Relaxed structures: BeIr on amorphous SiO2

The learned potential PET-MAD made the oxide and the electrode by melting and quenching. DFT then relaxed the atoms toward forces of 0.1 eV/Å.

A periodic stack of oxide and electrode (Be55Ir54O68Si34), relaxed in r2SCAN:
211
Lattice="10.5 0 0 0 10.5 0 0 0 27.0489" pbc="T T T"
Si 0.902 5.743 0.027
O 5.991 4.099 0.195
O 7.429 9.808 0.195
O 1.372 1.474 0.417
Si 0.501 2.865 0.527
O 4.826 7.731 0.539
O 1.21 4.296 0.692
O 1.037 9.342 0.703
O 0.395 6.796 1.147
Si 5.89 4.887 1.59
O 9.915 2.834 1.736
O 7.147 5.98 1.664
O 4.398 5.515 1.761
Si 1.109 8.114 1.766
Si 7.726 9.953 1.755
Si 4.137 7.122 1.858
O 9.251 10.387 2.038
O 2.633 7.65 2.06
O 6.673 0.505 2.417
O 7.456 8.554 2.511
O 6.406 4.217 3.022
O 4.968 7.663 3.129
O 0.347 8.613 3.11
Si 7.565 5.411 3.174
Si 9.777 3.343 3.283
O 9.056 4.815 3.346
Si 10.146 10.063 3.371
O 0.812 0.67 3.545
Si 6.453 7.978 3.624
Si 6.163 0.581 3.933
O 0.754 3.258 3.993
O 4.708 1.225 4.055
O 8.868 2.321 4.106
O 7.205 6.647 4.204
O 6.14 9.4 4.538
O 9.152 10.186 4.649
Si 1.057 1.803 4.697
O 7.063 1.172 5.076
Si 8.72 1.175 5.304
O 2.487 1.61 5.32
Si 4.06 1.416 5.569
O 10.451 1.55 5.878
O 5.179 7.83 6.249
Si 5.574 9.359 6.226
O 4.397 10.454 6.238
O 4.561 2.632 6.435
O 8.531 1.182 6.986
O 6.859 9.742 7.074
Be 4.51 7.18 7.406
Be 10.066 1.415 7.46
Be 4.182 3.325 7.691
Be 2.571 5.929 7.667
Si 7.702 0.197 8.151
Be 0.872 8.52 8.229
Be 10.425 4.051 8.321
Be 6.639 6.122 8.285
Be 9.327 7.602 8.296
Ir 0.638 6.342 8.746
Ir 6.523 3.767 8.798
Ir 4.478 5.369 8.811
Ir 2.133 4.114 8.933
Ir 8.613 5.24 8.953
Ir 3.002 7.714 8.997
Ir 1.579 10.441 9.142
Be 2.391 1.978 9.312
Ir 9.509 9.76 9.296
Be 4.161 0.773 9.505
Ir 0.118 2.067 9.499
Be 5.294 7.257 9.584
Ir 7.632 7.705 9.714
Ir 6.484 1.356 9.777
Ir 5.364 9.443 9.791
Ir 4.349 2.93 10.055
Be 6.316 5.458 10.337
Be 9.639 6.754 10.391
Be 3.221 9.549 10.376
Ir 0.062 4.499 10.703
Ir 8.142 3.375 10.764
Ir 1.114 8.38 10.751
Ir 2.171 5.967 10.899
Be 9.016 1.298 11.011
Be 2.168 3.426 11.079
Be 0.541 0.151 11.313
Ir 7.507 9.917 11.257
Be 4.056 4.97 11.416
Be 9.368 8.719 11.425
Ir 2.81 1.024 11.485
Ir 4.091 7.683 11.533
Be 6.435 7.97 11.642
Ir 7.909 5.934 11.852
Be 4.932 1.81 11.967
Be 5.079 9.83 11.958
Ir 5.97 4.061 12.192
Ir 7.072 1.693 12.526
Ir 0.633 2.402 12.476
Ir 10.46 6.575 12.48
Be 2.83 9.43 12.483
Be 5.652 6.271 12.556
Be 9.686 4.211 12.797
Be 0.423 8.902 12.846
Be 1.513 4.704 12.855
Be 2.019 7.327 12.852
Ir 9.346 0.171 13.02
Ir 3.432 3.203 13.012
Ir 8.239 8.103 13.416
Ir 3.624 5.871 13.645
Be 6.916 10.118 13.673
Ir 1.443 0.162 13.792
Ir 4.305 0.456 13.762
Be 7.579 3.727 13.895
Ir 5.53 8.239 13.86
Be 5.553 2.737 14.127
Ir 8.854 5.65 14.321
Be 1.97 2.246 14.437
Be 10.271 1.78 14.586
Ir 2.901 8.489 14.62
Ir 6.23 5.538 14.65
Ir 0.371 3.942 14.802
Ir 0.125 7.846 14.807
Ir 7.956 1.592 14.921
Be 2.535 4.292 15.094
Be 5.846 1.014 15.505
Be 2.873 0.296 15.591
Be 4.576 4.521 15.647
Be 8.52 7.614 15.634
Be 4.847 9.507 15.64
Ir 9.733 10.27 15.646
Be 4.249 6.892 15.683
Ir 3.929 2.354 15.757
Be 8.734 3.739 15.758
Ir 7.215 9.406 15.91
Be 6.309 7.39 15.981
Be 1.284 9.366 16.076
Ir 1.946 6.471 16.223
Be 10.164 6.136 16.276
Ir 6.579 3.305 16.5
Ir 1.217 1.921 16.597
Ir 7.953 5.737 16.842
Be 3.17 8.736 16.821
Ir 9.043 1.909 17.25
Ir 0.021 4.201 17.436
Ir 3.007 4.287 17.385
Ir 5.291 5.806 17.385
Ir 9.555 8.304 17.505
Be 0.248 0.053 17.715
Ir 3.545 0.4 17.73
Ir 6.078 0.753 17.688
Ir 5.201 8.616 17.687
Be 8.307 10.229 17.787
Be 4.702 2.638 17.902
Be 3.414 6.911 17.943
Be 7.354 7.668 17.857
Be 8.371 4.073 18.238
Ir 1.529 8.63 18.217
Be 0.862 6.263 18.331
Be 2.351 2.383 18.506
Be 7.115 2.472 18.69
Be 2.309 10.307 19.398
O 7.624 3.716 19.631
Si 0.377 4.045 19.623
O 1.135 5.648 19.908
O 1.513 2.693 19.992
O 9.863 3.823 20.938
O 2.312 0.215 20.997
Si 8.266 4.28 21.018
O 8.393 5.896 21.233
O 10.438 0.917 21.287
Si 1.389 1.671 21.29
Si 1.672 6.321 21.322
O 2.306 7.846 21.299
O 9.264 8.375 21.474
O 2.745 5.192 21.781
Si 9.777 9.925 21.81
Si 2.099 9.317 21.979
Si 9.312 6.878 22.15
O 7.283 3.736 22.2
O 0.361 6.377 22.247
O 8.356 0.02 22.271
O 2.038 2.615 22.483
O 0.624 9.48 22.639
O 4.562 3.435 22.66
Si 3.02 3.948 22.796
Si 6.099 3.143 23.149
O 3.091 9.606 23.208
O 6.407 1.54 23.258
Si 7.779 0.743 23.574
O 8.829 6.703 23.701
O 8.944 1.757 24.117
O 2.713 4.701 24.234
O 2.195 7.505 24.393
O 6.184 3.771 24.629
Si 2.654 9.072 24.686
O 7.622 10.11 24.7
Si 2.899 6.135 24.997
O 4.472 6.473 25.176
Si 8.977 6.431 25.3
O 1.602 10.096 25.384
O 6.413 8.044 25.532
O 3.973 9.057 25.595
Si 9.198 1.908 25.706
O 7.91 5.303 25.803
O 10.404 5.834 25.801
O 8.869 7.938 25.949
Si 7.648 9.006 25.866
Si 7.02 3.955 25.993
Si 4.919 7.808 25.991
O 10.328 2.983 26.093
O 9.795 0.485 26.296
O 7.83 2.562 26.304
O 2.367 6.119 26.519
Si 0.837 0.089 26.746

A periodic stack of oxide and electrode (Be55Ir54O68Si34), relaxed in r2SCAN:
211
Lattice="10.5 0 0 0 10.5 0 0 0 24.7354" pbc="T T T"
Si 6.141 4.677 0.556
Si 3.327 5.694 0.559
O 4.937 9.171 0.582
Si 3.704 10.232 0.809
O 8.601 2.479 0.89
O 2.531 4.296 0.881
O 4.857 5.518 0.99
O 7.467 9.663 1.03
O 0.222 5.348 1.148
Si 10.337 6.923 1.069
O 8.722 6.905 1.243
O 2.352 9.457 1.226
O 2.757 6.894 1.438
O 0.47 2.676 1.706
Si 1.145 4.159 1.707
O 7.21 4.618 1.787
O 4.006 0.722 2.052
Si 9.502 2.099 2.213
O 0.568 7.816 2.24
Si 2.164 8.179 2.173
Si 7.966 5.938 2.313
O 9.376 0.455 2.355
Si 7.874 10.308 2.478
O 6.991 1.071 2.981
O 5.176 2.871 3.019
O 6.811 6.797 3.036
Si 4.094 1.685 3.315
O 1.394 4.393 3.308
O 9.101 5.616 3.402
O 9.046 2.741 3.633
O 3.015 8.528 3.552
O 7.643 9.203 3.667
O 2.687 2.156 3.841
O 3.38 6.059 3.842
Si 6.293 2.131 3.981
Si 7.002 7.833 4.233
Si 1.735 3.273 4.471
Si 3.872 7.494 4.499
O 5.003 1.152 4.669
O 5.43 7.929 4.769
Si 2.133 5.856 4.939
Si 9.498 5.992 4.915
O 0.584 6.428 4.916
O 0.51 2.473 5.035
O 6.936 2.974 5.126
Si 9.399 2.817 5.336
O 8.275 7.226 5.255
O 2.319 4.356 5.539
O 9.393 4.551 5.666
O 2.929 7.074 5.845
Be 4.896 1.184 6.378
Be 6.898 2.875 6.703
Be 10.273 0.35 6.765
Be 8.515 7.915 6.845
Be 8.255 10.267 7.328
Be 9.481 4.455 7.423
Be 5.777 9.566 7.406
Ir 9.035 2.076 7.527
Be 2.941 6.799 7.498
Be 0.637 7.114 7.83
Be 2.738 2.083 7.898
Be 2.869 4.221 7.901
Ir 4.798 2.85 8.01
Be 0.669 3.017 8.035
Ir 3.906 0.149 8.109
Ir 4.718 5.394 8.195
Be 6.662 6.648 8.207
Ir 10.014 9.1 8.163
Ir 6.622 0.934 8.298
Ir 7.207 4.457 8.377
Ir 9.085 6.489 8.419
Ir 2.098 8.753 8.378
Ir 1.007 0.873 8.471
Ir 4.609 8.005 8.602
Ir 7.361 8.714 8.711
Ir 0.997 5.092 8.761
Be 9.095 0.433 9.387
Be 5.495 9.794 9.645
Be 7.736 2.438 9.745
Be 5.065 1.489 9.942
Be 2.938 6.946 9.951
Ir 9.972 2.688 10.081
Be 5.813 3.661 10.061
Be 3.227 9.689 10.135
Be 7.779 6.74 10.228
Ir 0.583 7.443 10.248
Ir 2.837 1.562 10.317
Ir 3.512 4.433 10.337
Be 9.825 5.238 10.33
Ir 5.642 6.16 10.448
Be 8.971 8.754 10.437
Be 1.514 3.435 10.529
Be 7.21 0.053 10.655
Ir 0.738 10.139 10.685
Be 1.625 5.518 10.987
Be 4.598 8.118 10.967
Ir 7.777 4.43 11.113
Ir 6.82 8.407 11.553
Ir 4.832 10.428 11.731
Ir 6.541 2.025 11.769
Be 4.261 2.612 11.823
Ir 9.116 0.502 11.886
Ir 2.473 8.443 11.898
Be 2.539 0.257 12.108
Be 8.794 2.737 12.113
Be 5.443 4.397 12.059
Ir 9.094 6.661 12.083
Be 10.229 8.6 12.183
Ir 0.947 1.902 12.334
Ir 0.093 4.406 12.352
Be 2.502 4.108 12.475
Be 0.834 6.726 12.53
Be 6.775 6.091 12.647
Ir 3.956 6.274 12.582
Be 4.486 8.537 13.125
Be 8.104 8.143 13.448
Ir 6.94 10.212 13.393
Ir 0.788 9.987 13.511
Be 2.928 1.986 13.583
Ir 7.062 3.8 13.723
Ir 5.202 1.545 14.019
Ir 4.203 4.003 14.046
Be 9.03 10.409 14.129
Ir 9.438 2.302 14.192
Be 2.271 7.975 14.158
Ir 3.313 10.203 14.183
Be 1.357 3.364 14.266
Ir 1.753 5.637 14.277
Ir 5.887 7.506 14.404
Be 9.906 4.537 14.51
Ir 10.395 7.69 14.462
Ir 8.218 6.073 14.606
Be 1.057 1.33 14.864
Be 3.971 6.149 15.009
Ir 7.441 1.224 15.624
Be 5.928 3.073 15.629
Ir 8.088 8.749 15.614
Ir 5.557 9.866 15.576
Ir 2.995 2.283 15.865
Ir 6.084 5.319 15.96
Ir 9.939 0.229 16.116
Ir 8.274 3.812 16.079
Ir 1.702 9.47 16.062
Be 3.948 8.377 16.183
Be 2.125 4.452 16.316
Ir 0.302 3.022 16.415
Ir 10.248 5.645 16.412
Ir 1.881 7.072 16.543
Be 3.563 0.147 16.576
Be 4.284 4.016 16.648
Be 10.082 8.296 16.688
Be 8.107 6.643 16.849
Be 1.403 1.108 17.107
Ir 5.246 1.59 17.091
Ir 6.108 7.759 17.148
Be 8.96 1.869 17.304
Ir 3.993 6.192 17.311
Be 6.912 9.971 17.393
Be 1.26 5.596 18.191
O 6.55 0.378 18.578
O 8.884 1.395 19.121
O 1.323 1.315 19.386
Si 6.32 7.84 19.446
Si 7.332 1.094 19.753
O 4.06 1.99 19.844
O 1.118 5.388 19.816
O 6.003 6.271 19.842
Si 10.281 1.588 19.967
O 6.634 2.507 20.116
Si 2.6 1.615 20.419
O 10.166 3.147 20.457
O 7.666 8.176 20.542
O 5.423 8.863 20.557
Si 5.182 2.72 20.792
Si 0.925 4.031 20.883
O 4.852 4.276 20.994
O 7.341 0.228 21.123
O 2.133 3.009 21.148
O 10.201 0.582 21.209
Si 5.854 5.53 21.224
Si 1.293 6.383 21.216
O 2.835 6.758 21.243
Si 6.767 9.218 21.439
O 2.832 0.413 21.457
O 0.387 7.63 21.642
O 7.267 4.916 21.757
O 0.851 5.077 22.118
O 5.117 2.052 22.283
O 5.221 6.58 22.31
Si 3.722 7.103 22.564
Si 10.255 0.139 22.753
O 8.791 6.702 22.859
O 3.469 8.678 22.856
Si 2.749 10.13 22.865
Si 9.92 7.814 22.962
O 9.31 9.326 22.951
Si 8.091 5.288 23.09
O 6.588 9.141 23.106
O 7.552 2.255 23.167
O 1.176 10.022 23.168
O 9.968 1.469 23.631
Si 6.015 2.114 23.616
O 9.155 4.135 23.574
O 3.149 6.164 23.761
Si 8.867 2.593 24.027
O 3.366 0.454 24.126
O 6.966 5.524 24.21
O 0.216 7.54 24.356
O 5.951 0.791 24.496
O 5.622 3.304 24.634
Si 6.309 9.729 24.602

A periodic stack of oxide and electrode (Be55Ir54O68Si34), relaxed in r2SCAN:
211
Lattice="10.5 0 0 0 10.5 0 0 0 27.1385" pbc="T T T"
O 6.604 7.457 0.302
O 5.189 5.144 0.42
Si 3.155 8.181 0.58
Si 4.922 3.604 0.852
O 9.09 3.686 0.877
O 6.689 10.048 0.947
O 6.404 2.957 0.998
Si 10.46 4.562 0.995
Si 5.63 6.515 1.18
O 1.289 3.682 1.306
O 4.267 7.358 1.43
O 2.552 9.28 1.582
Si 7.873 2.986 1.703
O 2.355 1.403 1.993
O 8.293 1.448 1.955
O 3.909 3.579 2.136
Si 7.503 0.061 2.242
O 10.261 5.636 2.191
Si 2.386 2.989 2.275
O 6.425 6.108 2.539
O 8.559 9.37 2.536
Si 2.093 10.431 2.601
O 0.523 10.218 2.85
O 7.663 3.787 3.091
O 6.47 0.34 3.45
Si 9.86 9.319 3.498
Si 7.191 5.221 3.672
Si 10.095 6.206 3.692
O 10.356 7.797 3.699
O 1.955 3.299 3.813
O 2.899 10.335 3.995
O 8.564 5.937 4.194
O 0.758 5.521 4.626
Si 1.942 4.458 4.927
O 6.127 4.928 4.857
O 9.413 9.986 4.872
Si 6.272 0.351 5.056
O 3.422 5.057 5.135
O 4.807 1.025 5.392
Si 3.34 0.295 5.471
O 4.905 7.094 5.616
O 6.179 9.315 5.556
Si 4.876 5.492 5.714
O 7.548 1.067 5.77
O 10.149 1.896 5.766
Si 9.123 0.618 5.982
O 2.171 1.153 6.2
O 3.607 9.341 6.259
O 1.613 3.716 6.376
Si 5.161 8.448 6.491
Si 0.919 2.155 6.775
O 5.077 4.984 7.276
O 9.476 10.451 7.378
Be 3.282 9.109 7.805
Be 1.963 4.04 7.952
Be 5.6 6.016 8.354
Be 5.14 3.806 8.458
Ir 0.515 7.233 8.539
Be 6.112 10.473 8.587
Be 10.194 0.248 8.667
Be 1.924 0.899 8.702
Ir 5.299 8.279 8.752
Be 9.486 4.321 8.963
Ir 0.528 2.552 9.067
Ir 3.958 0.251 9.244
Be 7.358 8.85 9.154
Be 2.883 7.043 9.334
Be 8.442 2.491 9.367
Ir 1.657 9.237 9.384
Ir 3.274 2.854 9.51
Be 7.316 6.709 9.554
Ir 5.984 1.971 9.684
Ir 7.162 4.453 9.741
Be 9.561 8.598 9.673
Ir 1.41 5.135 9.81
Ir 8.16 0.24 9.894
Ir 9.426 6.179 10.195
Be 3.546 4.972 10.48
Be 3.863 8.839 10.529
Ir 5.285 6.406 10.636
Be 9.884 1.488 10.847
Be 0.7 7.53 10.886
Ir 5.854 9.966 11.004
Ir 1.729 0.868 11.066
Be 4.108 1.466 11.218
Be 1.738 3.214 11.244
Ir 9.955 3.858 11.302
Ir 7.862 8.192 11.3
Ir 5.202 3.75 11.534
Ir 10.215 9.697 11.518
Be 1.919 9.126 11.635
Ir 7.69 2.422 11.65
Ir 2.841 7.039 11.66
Be 7.054 5.403 11.791
Be 8.179 0.247 12.12
Be 0.718 5.755 12.284
Be 5.086 8.006 12.265
Ir 3.771 9.892 12.671
Ir 2.702 4.603 12.849
Ir 5.502 1.475 13
Ir 8.972 6.049 13.015
Ir 10.256 1.605 13.167
Ir 2.725 1.933 13.234
Be 0.777 3.581 13.204
Be 6.905 7.196 13.173
Ir 4.98 5.853 13.289
Be 1.313 10.339 13.326
Be 9.054 3.667 13.385
Ir 0.785 7.964 13.355
Ir 6.611 9.546 13.442
Ir 6.864 3.859 13.676
Be 4.484 3.478 13.882
Be 2.957 7.304 13.875
Be 8.016 1.593 14.025
Ir 9.122 9.623 13.985
Ir 0.646 5.322 14.758
Be 9.805 7.329 14.785
Ir 4.962 8.029 14.813
Be 4.956 10.495 14.757
Be 6.641 5.804 14.854
Be 1.415 1.322 15.043
Be 2.335 3.714 15.018
Be 10.251 3.095 15.115
Be 8.768 5.12 15.097
Ir 2.679 9.497 15.07
Be 6.03 2.097 15.174
Ir 7.667 7.709 15.272
Be 1.508 7.407 15.514
Be 0.497 9.395 15.504
Ir 3.714 1.892 15.66
Ir 3.302 5.922 15.654
Ir 7.174 0.192 15.865
Ir 9.79 0.882 15.943
Ir 5.471 4.21 15.951
Ir 8.083 3.009 16.067
Be 8.919 9.244 16.37
Be 5.373 6.491 16.653
Be 3.768 8.014 16.695
Be 6.114 8.652 16.724
Ir 1.06 2.905 16.924
Be 9.8 4.5 16.9
Ir 9.918 6.934 16.919
Ir 4.58 10.299 17.032
Be 1.478 5.388 17.095
Ir 7.625 5.628 17.052
Ir 1.872 0.26 17.216
Ir 3.372 3.872 17.449
Ir 5.704 2.129 17.529
Ir 1.78 7.785 17.667
Be 3.414 1.647 18.024
Ir 8.215 1.151 18.116
Be 3.432 6.169 18.108
Ir 7.813 8.202 18.082
Ir 10.28 9.507 18.127
Be 0.018 1.311 18.239
Be 7.373 3.554 18.193
Be 6.471 10.204 18.307
Ir 5.436 4.959 18.448
Ir 5.15 7.752 18.507
Be 3.325 9.244 18.513
Be 7.122 6.336 19.296
Be 8.511 9.904 19.612
O 8.256 6.359 20.22
Si 0.148 8.886 20.296
O 0.488 2.086 20.757
O 10.297 4.784 20.961
O 0.127 7.397 20.986
O 1.295 9.917 20.989
O 9.172 9.508 21.085
Si 9.507 6.208 21.164
Si 10.273 3.314 21.611
Si 1.077 0.86 21.708
O 8.747 2.844 21.787
O 6.187 2.767 22.366
O 2.347 1.576 22.45
O 3.451 6.84 22.514
O 7.74 0.479 22.562
Si 9.098 10.114 22.628
Si 7.646 2.076 22.66
O 8.845 6.241 22.661
O 10.407 0.547 22.82
O 6.272 7.309 22.896
O 2.997 4.267 23.025
O 0.553 3.358 23.051
Si 2.095 2.942 23.347
Si 4.729 7.404 23.411
Si 7.483 6.378 23.518
Si 3.085 5.738 23.709
O 6.762 4.984 23.811
O 9.076 9.048 23.806
Si 6.312 3.467 23.866
O 4.386 8.915 23.877
O 7.633 2.551 24.245
O 4.416 6.245 24.569
O 5.004 3.24 24.729
O 1.821 5.918 24.703
O 2.459 2.551 24.878
O 8 6.983 24.928
O 4.306 0.711 25.186
Si 9.081 8.164 25.168
Si 4.642 9.647 25.296
Si 3.95 2.251 25.443
O 0.07 7.649 25.453
O 6.194 9.404 25.637
Si 1.062 6.509 26.015
O 3.764 8.972 26.458
O 8.569 8.969 26.479
O 0.213 5.333 26.735
Si 7.015 8.946 26.948
O 4.057 2.686 26.979
O 2.048 7.152 27.13

A periodic stack of oxide and electrode (Be55Ir54O68Si34), relaxed in r2SCAN:
211
Lattice="10.5 0 0 0 10.5 0 0 0 27.8497" pbc="T T T"
O 5.454 1.814 0.078
O 8.478 8.698 0.818
Si 9.85 7.836 0.874
Si 7.013 9.295 1.108
O 3.494 0.558 1.191
Si 6.092 1.753 1.559
O 0.367 8.868 1.551
O 6.908 0.35 1.681
O 10.021 6.479 1.777
O 6.732 3.236 1.992
O 1.223 0.609 2.249
O 6.459 8.227 2.171
O 4.429 4.824 2.357
O 2.16 6.422 2.412
Si 2.777 0.967 2.601
O 4.873 2.063 2.698
Si 0.291 9.925 2.738
Si 5.397 3.637 2.912
Si 0.626 5.976 2.865
O 0.625 4.366 3.038
Si 3.562 5.993 3.136
O 9.318 0.006 3.185
O 2.39 2.433 3.256
O 4.578 7.201 3.526
Si 6.073 7.813 3.642
O 3.377 10.443 3.731
Si 1.054 3.087 3.942
O 0.894 9.247 4.074
O 10.177 2.25 4.178
O 0.136 6.574 4.306
O 7.092 6.726 4.383
Si 9.223 0.977 4.504
O 5.684 4.021 4.456
O 3.051 5.419 4.527
O 6.237 9.165 4.542
O 7.659 1.368 4.85
Si 3.618 10.48 5.336
O 4.795 1.154 5.425
O 1.594 3.464 5.438
Si 0.737 9.685 5.626
O 9.924 0.155 5.739
Si 6.358 1.384 5.86
Si 2.493 4.735 5.863
Si 0.175 6.725 5.914
Si 7.405 6.592 5.975
O 2.116 10.494 6.005
Si 5.513 4.112 6.07
O 4.34 9.245 6.162
Si 5.96 9.175 6.157
O 9.018 6.33 6.381
O 0.432 8.263 6.367
O 3.961 4.311 6.529
O 1.405 5.81 6.463
O 6.306 2.804 6.615
O 6.486 5.359 6.617
O 6.775 7.904 6.681
O 6.623 0.055 6.84
Be 8.927 6.026 8.184
Be 6.573 5.523 8.483
Be 6.969 0.271 8.667
Ir 3.683 2.527 9.019
Be 8.602 9.226 9.112
Be 1.589 7.232 9.214
Be 0.391 1.275 9.268
Be 7.646 2.612 9.312
Ir 3.012 5.267 9.325
Be 4.314 0.323 9.407
Ir 0.132 5.435 9.448
Be 9.93 7.578 9.387
Ir 7.591 7.237 9.563
Ir 4.996 6.802 9.723
Ir 0.477 9.512 9.716
Ir 5.425 4.111 9.781
Ir 3.157 8.802 9.751
Be 9.674 3.04 9.86
Ir 1.426 3.2 9.857
Ir 5.846 9.194 9.915
Ir 8.088 4.65 10.045
Ir 8.862 0.752 10.072
Ir 6.027 1.519 10.28
Ir 2.393 0.816 10.579
Be 1.746 5.239 11.068
Be 3.011 7.008 11.123
Be 4.058 2.353 11.231
Be 8.926 6.492 11.314
Ir 8.846 8.817 11.345
Be 3.994 4.931 11.483
Ir 0.622 7.371 11.508
Be 7.069 10.347 11.545
Be 0.382 1.882 11.624
Ir 8.156 2.622 11.818
Be 6.066 3.49 11.829
Ir 6.215 5.969 11.846
Be 2.698 9.169 11.857
Ir 10.271 4.442 11.952
Be 6.495 8.232 11.994
Ir 4.626 10.425 12.118
Ir 2.265 3.21 12.349
Ir 0.699 10.044 12.294
Be 8.153 4.891 12.493
Be 2.758 0.978 12.792
Be 6.401 1.297 12.93
Ir 8.782 0.365 13.049
Ir 4.272 7.865 12.989
Ir 2.226 5.88 13.104
Be 9.867 8.46 13.343
Ir 4.576 2.568 13.443
Be 9.777 2.673 13.479
Be 10.377 6.236 13.479
Be 1.518 8.064 13.473
Ir 8.152 7.044 13.591
Ir 6.729 4.081 13.947
Ir 4.53 5.311 13.89
Ir 6.541 9.501 13.949
Be 0.815 4.085 13.978
Be 7.871 2.239 14.094
Be 6.032 7 14.088
Ir 1.14 1.665 14.245
Be 4.85 0.366 14.275
Ir 2.823 9.763 14.371
Be 0.302 10.135 14.505
Ir 9.2 4.588 14.657
Be 2.712 7.28 15.034
Be 3.224 1.468 15.134
Ir 2.755 3.743 15.083
Ir 8.842 9.308 15.181
Ir 9.271 1.474 15.541
Ir 6.266 1.571 15.574
Ir 0.924 5.778 15.594
Be 9.356 6.913 15.562
Be 5.141 3.836 15.671
Be 7.145 7.963 15.734
Ir 4.737 8.057 15.656
Ir 0.769 8.379 15.824
Be 0.239 3.346 16.012
Be 3.946 5.737 15.983
Be 7.816 3.469 16.101
Ir 6.44 5.806 16.14
Be 1.407 0.38 16.272
Be 4.677 10.234 16.383
Be 2.741 9.086 16.555
Be 7.398 10.194 16.681
Be 2.186 2.551 16.842
Be 4.424 2.174 16.862
Be 9.796 10.258 17.163
Ir 8.983 5.252 17.286
Ir 2.611 6.794 17.498
Ir 8.99 8.166 17.572
Ir 6.178 3.316 17.725
Ir 8.279 1.664 17.839
Ir 3.711 4.331 17.764
Be 4.927 6.546 17.764
Be 0.293 6.777 17.801
Ir 6.385 8.355 17.838
Ir 1.055 4.461 17.864
Ir 0.447 1.669 17.998
Ir 5.799 0.62 18.12
Ir 3.077 0.782 18.15
Be 7.409 6.415 18.191
Ir 3.974 8.905 18.275
Ir 1.067 9.264 18.296
Be 9.609 3.461 18.448
Be 4.485 2.418 18.935
Be 2.239 2.856 18.94
Be 7.829 10.058 18.969
Be 1.357 0.613 19.671
O 8.176 10.07 20.417
Si 0.887 8.98 20.561
O 0.999 0.19 21.143
O 7.544 7.606 21.207
O 2.199 8.435 21.363
O 10.071 8.482 21.402
Si 8.498 8.934 21.466
O 4.914 8.095 21.725
O 5.865 5.606 21.915
O 3.3 6.101 21.856
Si 6.249 7.193 22.061
Si 3.369 7.702 22.127
O 1.649 2.386 22.291
O 3.932 3.701 22.545
Si 1.136 0.884 22.596
Si 4.446 5.229 22.609
O 8.159 9.402 23.013
Si 2.515 3.357 23.256
O 10.323 0.749 23.585
O 6.602 7.425 23.635
O 2.07 0.056 23.677
O 1.662 4.685 23.663
O 3.186 7.904 23.742
O 4.528 5.705 24.18
Si 7.445 8.655 24.251
O 2.816 2.585 24.642
Si 0.8 0.053 24.745
Si 3.742 6.933 24.917
O 0.075 6.329 24.986
Si 1.319 5.29 25.141
O 6.397 9.586 25.093
O 8.552 8.054 25.277
O 0.441 9.082 25.277
Si 10.085 7.738 25.646
O 2.536 6.199 25.729
O 0.989 1.161 25.931
Si 1.915 2.514 25.983
O 4.575 7.853 25.963
O 1.118 3.946 26.09
Si 5.307 9.272 26.255
O 4.213 10.473 26.491
O 2.957 2.288 27.193
O 10.247 7.472 27.227
Si 4.002 1.132 27.612
O 6.112 9.175 27.651
